Relaxed structures from a DFT study of these cases:
- HfCl4 adsorbed on a full inhibitor layer of hexanethiol (bound by HexSH → C6H13S* + ½ H2; 5.7 per nm²) on bare Ru(0001)
- the reaction [C6H13S]* + HfCl4 → Cl* + [C6H13S]HfCl3 at a full inhibitor layer of hexanethiol (bound by HexSH → C6H13S* + ½ H2; 5.7 per nm²) on bare Ru(0001)
- HfCl4 adsorbed on a full inhibitor layer of hexanethiol (bound by HexSH → C6H13S* + ½ H2; 5.7 per nm²), less one molecule per cell, on bare Ru(0001)
- the reaction [C6H13S]* + HfCl4 → Cl* + [C6H13S]HfCl3* at a full inhibitor layer of hexanethiol (bound by HexSH → C6H13S* + ½ H2; 5.7 per nm²), less one molecule per cell, on bare Ru(0001)
- the reaction HfCl4 → HfCl3* + Cl* at a full inhibitor layer of hexanethiol (bound by HexSH → C6H13S* + ½ H2; 5.7 per nm²), less one molecule per cell, on bare Ru(0001)

They can include metastable forms and reference structures, such as a clean host or a free molecule. Learned potentials proposed many of the starting structures, and made any amorphous part.

A slab (C54H117Ru100S9), relaxed in r2SCAN+rVV10 with the first 50 atoms held:
280
Lattice="13.485 0 0 -6.7425 11.6784 0 0 0 30" pbc="T T F"
Ru 0 1.557 6
Ru 2.697 1.557 6
Ru 5.394 1.557 6
Ru 8.091 1.557 6
Ru 10.788 1.557 6
Ru -1.349 3.893 6
Ru 1.348 3.893 6
Ru 4.045 3.893 6
Ru 6.742 3.893 6
Ru 9.439 3.893 6
Ru -2.697 6.229 6
Ru 0 6.229 6
Ru 2.697 6.229 6
Ru 5.394 6.229 6
Ru 8.091 6.229 6
Ru -4.046 8.564 6
Ru -1.349 8.564 6
Ru 1.348 8.564 6
Ru 4.045 8.564 6
Ru 6.742 8.564 6
Ru -5.394 10.9 6
Ru -2.697 10.9 6
Ru 0 10.9 6
Ru 2.697 10.9 6
Ru 5.394 10.9 6
Ru 1.348 0.779 8.126
Ru 4.045 0.779 8.126
Ru 6.742 0.779 8.126
Ru 9.439 0.779 8.126
Ru 12.136 0.779 8.126
Ru 0 3.114 8.126
Ru 2.697 3.114 8.126
Ru 5.394 3.114 8.126
Ru 8.091 3.114 8.126
Ru 10.788 3.114 8.126
Ru -1.349 5.45 8.126
Ru 1.348 5.45 8.126
Ru 4.045 5.45 8.126
Ru 6.742 5.45 8.126
Ru 9.439 5.45 8.126
Ru -2.697 7.786 8.126
Ru 0 7.786 8.126
Ru 2.697 7.786 8.126
Ru 5.394 7.786 8.126
Ru 8.091 7.786 8.126
Ru -4.046 10.121 8.126
Ru -1.349 10.121 8.126
Ru 1.348 10.121 8.126
Ru 4.045 10.121 8.126
Ru 6.742 10.121 8.126
Ru 0 1.557 10.232
Ru 2.692 1.561 10.234
Ru 5.401 1.553 10.25
Ru 8.091 1.558 10.228
Ru 4.041 3.893 10.239
Ru 9.43 3.905 10.249
Ru -2.715 6.233 10.238
Ru 5.39 6.238 10.234
Ru -4.051 8.566 10.245
Ru -1.344 8.566 10.241
Ru 1.348 8.555 10.233
Ru 4.035 8.561 10.245
Ru 6.734 8.564 10.248
Ru -5.393 10.906 10.233
Ru -2.699 10.899 10.246
Ru 0.012 10.904 10.248
Ru 2.692 10.906 10.24
Ru 10.786 1.562 10.255
Ru -1.366 3.895 10.281
Ru 1.347 3.889 10.254
Ru 6.75 3.897 10.26
Ru -0.001 6.218 10.251
Ru 2.689 6.229 10.259
Ru 8.125 6.214 10.284
Ru 5.4 10.895 10.25
Ru 9.461 0.741 12.304
Ru 1.351 0.77 12.29
Ru 4.089 0.759 12.299
Ru 6.749 0.783 12.324
Ru 12.115 0.815 12.313
Ru -0.003 3.103 12.33
Ru 2.72 3.099 12.325
Ru 5.423 3.112 12.316
Ru 8.085 3.093 12.307
Ru 10.802 3.105 12.322
Ru 1.306 5.41 12.339
Ru 4.045 5.435 12.297
Ru -1.342 5.452 12.306
Ru 6.715 5.467 12.31
Ru -2.696 7.804 12.271
Ru 0.004 7.779 12.306
Ru 2.728 7.758 12.328
Ru 5.408 7.765 12.298
Ru 8.053 7.803 12.317
Ru -4.041 10.12 12.32
Ru -1.375 10.11 12.306
Ru 1.354 10.095 12.303
Ru 4.045 10.116 12.306
Ru 6.749 10.13 12.311
Ru 9.441 5.456 12.582
S 1.321 8.573 14.03
S 5.423 0.064 14.099
S 4.074 3.957 14.068
S 6.696 7.135 14.149
S -5.425 10.962 14.064
S 4.069 11.675 14.091
S 9.149 3.772 14.186
S -2.701 6.602 14.167
S 0.716 4.093 14.292
H -1.527 4.317 15.257
H 7.131 4.259 15.397
H -2.845 8.62 15.441
H 2.811 5.331 15.523
H -4.356 7.704 15.526
H 4.82 7.909 15.457
H 6.155 9.071 15.464
H 9.019 0.451 15.61
H 1.663 1.119 15.562
H 5.444 1.855 15.645
C -0.512 4.472 15.627
C -3.269 7.629 15.622
C 5.9 8.016 15.595
C 1.107 0.183 15.669
H 0.041 0.43 15.693
C 10.105 0.535 15.709
C 5.044 0.842 15.734
C 8.184 4.343 15.677
C 3.788 4.858 15.66
H 4.556 5.633 15.683
H 3.955 0.907 15.795
H 10.357 1.597 15.776
H 8.423 5.403 15.789
H -0.391 5.535 15.849
C 0.95 9.064 15.765
H -0.129 9.24 15.765
H 1.452 10.024 15.903
H -0.559 2.586 16.663
H 3.168 3.112 16.744
H 0.889 7.102 16.66
H 8.188 2.52 16.823
C -0.211 3.61 16.846
H 2.447 7.907 16.791
C 1.364 8.075 16.836
H 3.621 10.368 16.792
H -4.129 10.824 16.799
H -0.029 11.667 16.785
C 5.629 0.089 16.91
C 8.528 3.558 16.925
C 3.832 3.974 16.886
H 6.175 6.365 16.941
H -1.724 6.911 16.92
C -2.813 7.037 16.938
C 6.377 7.443 16.913
H -5.721 10.094 16.891
H -1.518 10.747 16.93
C -5.198 11.058 16.875
C 3.9 11.425 16.886
H 4.996 11.452 16.881
H 0.874 3.541 16.989
H 9.619 3.515 17.038
H 4.842 3.57 17.012
H 7.467 7.543 16.983
H -3.229 6.029 17.055
H -1.926 4.245 18.005
H 4.638 8.032 18.046
H 1.778 1.113 18.133
C -0.838 4.166 18.121
H 6.83 4.201 18.1
C 3.429 4.737 18.143
H 2.38 5.053 18.057
C -3.19 7.889 18.146
H -4.269 8.086 18.145
C 5.731 8.104 18.126
H -2.708 8.873 18.066
H 5.96 9.178 18.131
C 1.263 0.143 18.165
H 9.021 0.315 18.187
C 10.121 0.322 18.199
H 0.193 0.381 18.214
C 5.322 0.787 18.231
H 5.786 1.782 18.232
C 7.925 4.185 18.18
H 8.235 5.237 18.239
H 4.015 5.663 18.211
C 0.966 8.629 18.202
H -0.122 8.776 18.225
H 4.24 0.961 18.306
H 10.409 1.379 18.264
H -0.482 5.195 18.265
H 1.402 9.631 18.314
H -0.955 2.35 19.285
H 3.066 2.983 19.342
H 0.912 6.79 19.332
H 7.99 2.428 19.431
H 0.568 3.203 19.437
C -0.518 3.355 19.37
C 3.623 3.927 19.417
H 5.928 6.406 19.434
C 6.192 7.472 19.434
H 2.462 7.607 19.373
C 1.378 7.782 19.397
H -5.57 10.09 19.442
H 3.569 10.216 19.396
H -1.397 10.686 19.443
H -3.997 10.862 19.402
C -5.075 11.071 19.426
C 3.872 11.27 19.439
H 4.971 11.265 19.447
H 0.134 11.536 19.402
C 5.79 0.012 19.455
H 9.432 3.42 19.507
C 8.335 3.471 19.46
H 4.68 3.642 19.505
H -3.271 6.238 19.521
H -1.714 7.037 19.463
C -2.796 7.227 19.46
H 7.289 7.504 19.486
C -1.012 4.021 20.648
H -2.096 4.173 20.583
H 2.124 4.899 20.609
H 4.517 8.122 20.613
H -2.676 9.018 20.641
C 1.322 0.156 20.697
H 9.005 0.23 20.708
C 10.102 0.223 20.727
H 0.246 0.371 20.703
H 1.818 1.134 20.672
C 7.813 4.147 20.721
H 6.717 4.185 20.684
C 3.195 4.671 20.673
H -0.577 5.026 20.714
H 8.146 5.192 20.733
H 3.705 5.642 20.705
C -3.169 8.04 20.692
C 5.612 8.138 20.674
H -4.245 8.25 20.673
C 0.994 8.444 20.716
H -0.089 8.62 20.723
H 5.893 9.198 20.679
C 5.438 0.707 20.763
H 4.354 0.869 20.801
H 10.402 1.278 20.751
H 5.888 1.707 20.771
H 1.455 9.439 20.757
H -1.131 2.24 21.885
H 2.978 2.929 21.949
C -0.675 3.234 21.907
H 0.919 6.658 21.949
C 1.393 7.644 21.947
H 7.923 2.41 22.018
H 0.405 3.097 22.005
C 8.262 3.449 21.998
C 3.484 3.899 21.953
H 5.759 6.427 22
H -1.727 7.152 22.048
C -2.803 7.344 21.994
H 2.475 7.484 21.981
C 6.066 7.476 21.967
H -5.554 10.13 22.033
H 3.532 10.151 21.998
H -1.314 10.617 22.022
H -3.964 10.891 21.999
C -5.038 11.093 21.97
C 3.848 11.197 21.985
H 4.941 11.208 22.042
H 0.229 11.465 21.995
C -0.856 11.609 21.994
H 9.354 3.437 22.073
H 4.555 3.705 22.06
H -3.312 6.379 22.078
H 7.156 7.499 22.057
H -1.03 3.743 22.806
H 3.151 4.445 22.838
H 5.648 7.975 22.844
H 5.618 0.449 22.917
H 7.872 3.946 22.888
H -3.079 7.944 22.864
H 1.102 8.156 22.867
H -5.295 11.667 22.863
H 3.463 11.676 22.888

A slab (C54Cl4H117HfRu100S9), relaxed in r2SCAN+rVV10 with the first 50 atoms held:
285
Lattice="13.485 0 0 -6.7425 11.6784 0 0 0 35" pbc="T T F"
Ru 0 1.557 6
Ru 2.697 1.557 6
Ru 5.394 1.557 6
Ru 8.091 1.557 6
Ru 10.788 1.557 6
Ru -1.349 3.893 6
Ru 1.348 3.893 6
Ru 4.045 3.893 6
Ru 6.742 3.893 6
Ru 9.439 3.893 6
Ru -2.697 6.229 6
Ru 0 6.229 6
Ru 2.697 6.229 6
Ru 5.394 6.229 6
Ru 8.091 6.229 6
Ru -4.046 8.564 6
Ru -1.349 8.564 6
Ru 1.348 8.564 6
Ru 4.045 8.564 6
Ru 6.742 8.564 6
Ru -5.394 10.9 6
Ru -2.697 10.9 6
Ru 0 10.9 6
Ru 2.697 10.9 6
Ru 5.394 10.9 6
Ru 1.348 0.779 8.126
Ru 4.045 0.779 8.126
Ru 6.742 0.779 8.126
Ru 9.439 0.779 8.126
Ru 12.136 0.779 8.126
Ru 0 3.114 8.126
Ru 2.697 3.114 8.126
Ru 5.394 3.114 8.126
Ru 8.091 3.114 8.126
Ru 10.788 3.114 8.126
Ru -1.349 5.45 8.126
Ru 1.348 5.45 8.126
Ru 4.045 5.45 8.126
Ru 6.742 5.45 8.126
Ru 9.439 5.45 8.126
Ru -2.697 7.786 8.126
Ru 0 7.786 8.126
Ru 2.697 7.786 8.126
Ru 5.394 7.786 8.126
Ru 8.091 7.786 8.126
Ru -4.046 10.121 8.126
Ru -1.349 10.121 8.126
Ru 1.348 10.121 8.126
Ru 4.045 10.121 8.126
Ru 6.742 10.121 8.126
Ru 2.677 1.558 10.245
Ru 5.381 1.555 10.225
Ru 8.1 1.556 10.24
Ru 1.355 3.874 10.235
Ru 4.041 3.898 10.231
Ru 6.743 3.896 10.25
Ru -2.718 6.23 10.234
Ru -0.01 6.223 10.223
Ru 2.708 6.229 10.234
Ru 5.389 6.23 10.219
Ru -1.349 8.557 10.23
Ru 1.352 8.565 10.241
Ru 4.033 8.568 10.245
Ru 6.74 8.561 10.248
Ru -2.693 10.904 10.222
Ru 0.014 10.896 10.237
Ru 2.702 10.904 10.243
Ru 5.407 10.89 10.231
Ru -0.004 1.557 10.274
Ru 10.793 1.557 10.25
Ru -1.37 3.888 10.261
Ru 9.444 3.912 10.274
Ru 8.115 6.227 10.29
Ru -4.051 8.559 10.27
Ru -5.392 10.903 10.264
Ru 4.054 0.743 12.275
Ru 12.087 0.749 12.329
Ru 6.753 0.794 12.285
Ru 9.369 0.78 12.313
Ru 2.707 3.097 12.323
Ru 5.399 3.09 12.297
Ru 8.077 3.103 12.303
Ru -1.315 5.436 12.301
Ru 1.332 5.426 12.278
Ru 4.056 5.427 12.289
Ru 6.748 5.433 12.316
Ru 2.742 7.74 12.312
Ru -2.686 7.776 12.299
Ru -0.006 7.781 12.281
Ru 5.398 7.772 12.289
Ru -4.01 10.117 12.317
Ru -1.342 10.12 12.289
Ru 4.092 10.119 12.279
Ru 6.798 10.127 12.343
Ru 1.349 0.755 12.377
Ru 0.015 3.107 12.369
Ru 10.788 3.088 12.352
Ru 8.033 7.848 12.36
Ru 1.362 10.085 12.354
Ru 9.44 5.511 12.637
S 4.069 3.919 14.041
S 1.3 8.436 14.027
S 7.966 4.539 14.117
S 0.037 4.751 14.083
S -2.453 11.011 14.107
S 7.954 0.269 14.188
S -2.795 6.683 14.308
S 6.407 7.542 14.324
S -6.064 11.287 14.374
Cl 4.356 11.478 14.393
Hf -0.562 1.755 14.823
Cl 10.806 3.091 14.776
H 5.551 1.079 15.133
H 4.501 8.515 15.4
C 4.719 0.486 15.51
H 4.563 5.731 15.484
H 8.878 7.821 15.514
H -3.082 8.718 15.454
H -4.479 9.94 15.532
H 3.854 1.15 15.584
H 8.889 2.01 15.565
C 3.924 4.856 15.626
H 2.888 5.196 15.608
C -3.525 7.739 15.648
H 5.902 9.566 15.615
H 0.541 9.941 15.644
H -0.196 6.436 15.693
H -0.325 8.402 15.746
C 5.565 8.532 15.653
C 0.668 8.859 15.696
C 8.19 1.203 15.77
C 0.072 5.39 15.84
C -5.017 10.83 15.828
Cl 1.488 2.444 15.935
C 7.661 5.1 15.856
H 6.58 5.225 15.873
H 8.095 6.096 15.875
H -4.327 11.661 15.904
H 7.211 1.625 16.002
H 1.122 5.313 16.119
H 2.914 11.55 16.604
H -1.851 4.873 16.652
H 1.905 7.408 16.712
H -0.776 10.916 16.723
H 3.783 3.081 16.815
H -0.646 3.622 16.819
C 1.562 8.44 16.844
C -1.724 11.45 16.809
C 8.693 0.304 16.887
C 4.241 4.068 16.878
C -0.797 4.697 16.865
H 2.456 9.072 16.855
H 7.651 3.297 17.03
H 5.32 3.907 16.969
H 9.207 4.105 17.009
C 8.126 4.278 17.038
H 5.509 6.831 16.959
C -3.102 7.227 17.013
H -2.008 7.199 17.044
C 5.849 7.869 16.989
H -2.486 10.685 16.992
H 6.672 10.972 17.031
H 1.257 11.154 17.045
Cl 12.079 1.273 17.122
H -3.43 6.191 17.15
H 6.933 7.809 17.135
C -5.777 10.655 17.138
H 7.688 9.598 17.4
H 5.764 1.543 17.801
C 5.066 0.72 18.004
H 1.581 0.831 18.027
H 9.535 1.903 18.049
H 2.621 4.929 17.974
H -3.329 9.12 18.023
H 4.083 1.184 18.132
C 3.699 4.785 18.11
H -0.11 7.955 18.092
H 4.126 8.437 18.146
C 8.854 1.06 18.199
H 4.129 5.791 18.184
C -3.609 8.072 18.176
H 8.781 8.056 18.194
C 0.796 8.568 18.157
C 5.213 8.554 18.195
H 5.406 9.632 18.17
C 7.721 5.012 18.32
C -0.456 5.112 18.296
H 6.644 5.214 18.285
H 0.441 9.597 18.27
C -5.164 11.447 18.289
H 0.632 5.105 18.433
H 8.201 5.996 18.351
H -4.118 11.151 18.43
H 7.888 1.481 18.498
H -0.781 6.138 18.488
H 3.583 11.4 19.024
H -0.698 3.17 19.185
H -2.166 4.116 19.152
H -0.259 11.282 19.171
C 5.475 0.014 19.29
C 9.385 0.196 19.335
H 3.438 3.051 19.345
C -1.084 4.185 19.332
H 2.015 7.179 19.273
C 3.937 4.026 19.406
C 1.582 8.18 19.4
H 5.008 3.813 19.521
H 5.49 6.899 19.545
C -3.08 7.604 19.524
H -1.989 7.703 19.537
C 5.732 7.968 19.503
H 6.829 8.017 19.507
H 2.426 8.867 19.517
H -1.926 10.827 19.456
H 1.937 11.06 19.546
H 6.533 11.552 19.475
H 7.535 3.282 19.579
C 8.032 4.258 19.604
C -5.904 11.252 19.602
H 9.106 4.043 19.668
H -3.289 6.532 19.65
H 7.573 10.186 19.863
H 6.119 1.763 20.355
H 10.354 1.788 20.379
C 5.454 0.907 20.522
H 1.398 1.433 20.522
H 2.361 4.983 20.497
C 9.615 1.01 20.601
H 4.452 1.328 20.649
C 3.429 4.776 20.629
H -0.078 7.471 20.551
H -3.46 9.446 20.568
C 1.459 0.36 20.749
H 3.918 5.757 20.682
C 0.72 8.212 20.656
H -4.753 8.276 20.693
C -3.661 8.376 20.702
H 4.103 8.618 20.741
C 5.195 8.661 20.746
H 0.222 9.187 20.724
H 5.458 9.721 20.697
H 2.529 0.122 20.808
C -0.829 4.637 20.764
C 7.581 5.011 20.849
H 6.51 5.23 20.763
H 8.689 1.536 20.862
H 0.248 4.788 20.906
H -1.295 5.615 20.927
H 8.08 5.987 20.886
H 4.27 11.34 21.562
H -0.881 2.667 21.669
H 11.062 3.515 21.711
H 0.149 11.468 21.7
C 5.871 0.173 21.788
C 10.079 0.182 21.788
C -1.343 3.649 21.802
H 3.121 3.061 21.919
C 3.649 4.018 21.931
H 1.999 6.972 21.895
C 1.492 7.939 21.94
C -3.114 7.909 22.043
C 5.718 8.063 22.046
H -1.529 10.999 21.981
C 0.802 0.071 22.092
H 13.221 0.307 22.066
H 7.316 3.286 22.136
H 4.711 3.808 22.086
C 7.839 4.247 22.139
H -2.029 8.034 22.088
H 6.811 8.093 22.084
H 2.255 8.702 22.113
H 2.596 11.1 22.051
H -3.33 6.849 22.206
H 5.417 7.017 22.151
H 8.904 4.038 22.269
H -5.846 10.69 22.348
H 5.836 0.826 22.663
H 10.247 0.802 22.671
H -1.132 3.985 22.819
H 3.291 4.586 22.792
H 0.83 7.929 22.808
H 1.252 0.653 22.899
H -3.549 8.47 22.873
H 5.34 8.607 22.914
H 7.499 4.808 23.012

A slab (C54H117Ru100S9), relaxed in r2SCAN+rVV10 with the first 50 atoms held:
280
Lattice="13.485 0 0 -6.7425 11.6784 0 0 0 30" pbc="T T F"
Ru 0 1.557 6
Ru 2.697 1.557 6
Ru 5.394 1.557 6
Ru 8.091 1.557 6
Ru 10.788 1.557 6
Ru -1.349 3.893 6
Ru 1.348 3.893 6
Ru 4.045 3.893 6
Ru 6.742 3.893 6
Ru 9.439 3.893 6
Ru -2.697 6.229 6
Ru 0 6.229 6
Ru 2.697 6.229 6
Ru 5.394 6.229 6
Ru 8.091 6.229 6
Ru -4.046 8.564 6
Ru -1.349 8.564 6
Ru 1.348 8.564 6
Ru 4.045 8.564 6
Ru 6.742 8.564 6
Ru -5.394 10.9 6
Ru -2.697 10.9 6
Ru 0 10.9 6
Ru 2.697 10.9 6
Ru 5.394 10.9 6
Ru 1.348 0.779 8.126
Ru 4.045 0.779 8.126
Ru 6.742 0.779 8.126
Ru 9.439 0.779 8.126
Ru 12.136 0.779 8.126
Ru 0 3.114 8.126
Ru 2.697 3.114 8.126
Ru 5.394 3.114 8.126
Ru 8.091 3.114 8.126
Ru 10.788 3.114 8.126
Ru -1.349 5.45 8.126
Ru 1.348 5.45 8.126
Ru 4.045 5.45 8.126
Ru 6.742 5.45 8.126
Ru 9.439 5.45 8.126
Ru -2.697 7.786 8.126
Ru 0 7.786 8.126
Ru 2.697 7.786 8.126
Ru 5.394 7.786 8.126
Ru 8.091 7.786 8.126
Ru -4.046 10.121 8.126
Ru -1.349 10.121 8.126
Ru 1.348 10.121 8.126
Ru 4.045 10.121 8.126
Ru 6.742 10.121 8.126
Ru 8.089 1.556 10.223
Ru 1.349 3.888 10.241
Ru 4.045 3.892 10.235
Ru 9.427 3.906 10.247
Ru -2.707 6.231 10.232
Ru -0.004 6.216 10.244
Ru 5.396 6.239 10.235
Ru -4.04 8.56 10.236
Ru -1.348 8.565 10.241
Ru 1.349 8.56 10.229
Ru 4.039 8.557 10.235
Ru -5.392 10.912 10.229
Ru -2.702 10.904 10.241
Ru 0.012 10.904 10.246
Ru 2.692 10.905 10.232
Ru 2.672 1.538 10.27
Ru 0.019 1.555 10.279
Ru 5.394 1.562 10.254
Ru 10.788 1.565 10.254
Ru -1.368 3.908 10.269
Ru 6.746 3.894 10.256
Ru 2.697 6.234 10.25
Ru 8.126 6.206 10.286
Ru 6.735 8.569 10.251
Ru 5.416 10.904 10.257
Ru 9.46 0.74 12.293
Ru 4.1 0.758 12.309
Ru 6.736 0.786 12.318
Ru 12.093 0.805 12.315
Ru 0.019 3.131 12.332
Ru 2.732 3.141 12.304
Ru 5.417 3.12 12.316
Ru 8.086 3.084 12.304
Ru 10.811 3.107 12.309
Ru -1.292 5.441 12.334
Ru 1.334 5.439 12.271
Ru 4.036 5.449 12.299
Ru 6.715 5.47 12.313
Ru -2.686 7.815 12.293
Ru 0.018 7.778 12.297
Ru 2.73 7.766 12.321
Ru 5.424 7.774 12.293
Ru 8.07 7.798 12.303
Ru -4.035 10.108 12.296
Ru -1.374 10.105 12.301
Ru 1.35 10.103 12.307
Ru 4.04 10.114 12.29
Ru 6.725 10.101 12.32
Ru 1.336 0.842 12.598
Ru 9.438 5.419 12.587
S 1.289 8.583 14.043
S 5.434 0.104 14.116
S 3.933 4.053 14.118
S -2.598 6.471 14.086
S 6.746 7.014 14.138
S -5.314 10.728 14.055
S 4.011 11.586 14.087
S 9.127 3.738 14.203
S 0.843 2.369 14.351
H 12.071 2.221 15.227
H 4.618 7.505 15.202
H 7.038 4.137 15.33
H 8.765 0.054 15.405
H 2.043 4.712 15.431
C 5.654 7.663 15.512
H 5.84 8.74 15.537
H 13.012 0.781 15.648
C -0.447 1.872 15.592
H 9.243 7.274 15.605
H -0.431 9.03 15.603
C 9.821 0.195 15.654
C 5.171 0.982 15.725
H 4.118 1.262 15.739
H 5.767 1.896 15.665
C 8.074 4.19 15.674
C 3.115 4.706 15.652
C -3.156 7.174 15.713
H -2.724 8.179 15.738
C 0.646 8.903 15.742
H 3.462 5.737 15.757
H -3.683 10.73 15.773
C -4.726 11.054 15.784
H 1.986 0.463 15.899
H 9.981 1.253 15.874
H 8.304 5.235 15.893
H 1.067 9.866 16.036
H 0.565 6.87 16.458
H 3.324 9.938 16.571
H 8 2.281 16.671
H 3.045 2.861 16.729
H 5.756 5.905 16.737
H -0.102 3.6 16.815
H 10.373 5.328 16.823
C 5.994 6.973 16.816
H 2.06 7.713 16.84
C 0.973 7.839 16.77
H 8.044 9.269 16.753
H 6.903 10.608 16.779
H -1.688 10.813 16.813
C 3.538 10.99 16.798
C 5.543 0.113 16.907
C -0.079 2.508 16.921
C 8.346 3.302 16.872
C 3.439 3.873 16.872
C -2.76 6.36 16.928
C -5.518 10.357 16.87
H 4.626 11.066 16.906
H -0.122 11.594 16.893
H 9.43 3.232 17.036
H 4.527 3.769 16.971
H -1.668 6.307 17.001
H 7.077 7.029 16.982
H 0.957 2.25 17.176
H 11.463 2.37 17.85
H 4.194 7.534 17.872
H 6.6 3.86 18.018
C 5.281 7.577 18.02
H 1.776 11.346 17.99
C -0.985 2.083 18.07
C 7.691 3.84 18.141
C 2.865 4.475 18.148
H 1.777 4.57 18.052
H 9.052 7.038 18.102
H -0.685 8.336 18.054
C 0.408 8.266 18.123
H 5.532 8.642 18.096
C 2.866 11.414 18.102
C 5.145 0.749 18.232
H 4.073 0.978 18.212
H 12.504 0.987 18.151
C -3.34 6.983 18.196
C -4.998 10.781 18.241
H 1.692 0.198 18.316
H 9.82 0.797 18.279
H 5.656 1.712 18.346
H 7.991 4.886 18.283
H 3.248 5.495 18.27
H -2.998 8.024 18.279
H 0.754 9.286 18.337
H -3.934 10.523 18.315
H 0.395 6.362 19.149
H 3.037 9.557 19.193
H 7.717 2.007 19.287
H 2.791 2.646 19.285
H -0.607 3.778 19.345
H 5.37 5.81 19.254
C 5.653 6.869 19.318
H 1.875 7.275 19.347
C 0.783 7.378 19.3
H -1.806 10.576 19.317
C 3.296 10.616 19.325
C -0.557 2.682 19.403
C 8.055 3.046 19.388
C 3.196 3.662 19.392
H 10.147 5.199 19.408
H 6.747 6.875 19.427
H 7.799 9.076 19.368
C -5.74 10.171 19.421
H 6.679 10.429 19.359
H 4.39 10.65 19.415
H -0.221 11.305 19.443
C -1.292 11.541 19.431
H 9.149 2.996 19.469
H 4.285 3.537 19.469
C -2.988 6.238 19.477
H 0.498 2.435 19.584
H -1.897 6.184 19.583
H 11.041 2.438 20.4
H 3.935 7.487 20.448
H 1.578 11.113 20.512
H 12.154 1.104 20.64
C 12.096 2.2 20.584
H 6.395 3.674 20.603
H 1.58 4.402 20.593
H 8.805 6.925 20.603
C 5.026 7.492 20.556
C 0.271 7.945 20.619
H -0.822 8.036 20.572
H 5.314 8.548 20.61
C 2.669 11.146 20.609
H 9.666 0.527 20.718
H 3.982 0.733 20.727
C 7.49 3.647 20.669
C 2.666 4.289 20.673
H 7.807 4.694 20.744
C -3.589 6.895 20.713
H 0.647 8.969 20.73
H 1.497 0.062 20.801
C 5.051 0.499 20.754
H 3.066 5.305 20.762
H -3.265 7.943 20.756
H -4.112 10.403 20.796
C -5.181 10.645 20.756
H 5.564 1.462 20.856
H 5.105 5.736 21.829
H 0.281 6.102 21.768
C 5.42 6.783 21.843
C 0.667 7.123 21.837
H 2.832 9.328 21.785
H 7.589 1.846 21.878
H 2.588 2.481 21.868
C -0.949 2.809 21.907
C 7.915 2.888 21.919
C 3.01 3.489 21.921
H -1.011 3.901 21.869
H 1.754 7.051 21.927
H 7.652 8.946 21.932
H -1.905 10.338 21.887
C 3.094 10.387 21.857
H 9.004 2.883 22.02
H 4.092 3.38 22.035
H 9.949 5.141 21.986
C -3.219 6.187 22.008
H 6.505 6.792 21.979
C 7.596 10.037 21.957
H 6.539 10.314 21.969
H 4.176 10.447 22.003
H -0.315 11.082 22.027
C -1.385 11.298 21.958
H 0.087 2.543 22.134
H -2.138 6.202 22.165
H 11.913 2.471 22.738
H 4.972 7.257 22.719
H 7.498 3.336 22.823
H 2.623 3.966 22.824
H 0.283 7.564 22.759
H 2.615 10.789 22.753
H 5.052 0.097 22.892
H -3.688 6.659 22.875
H -5.447 10.373 22.898
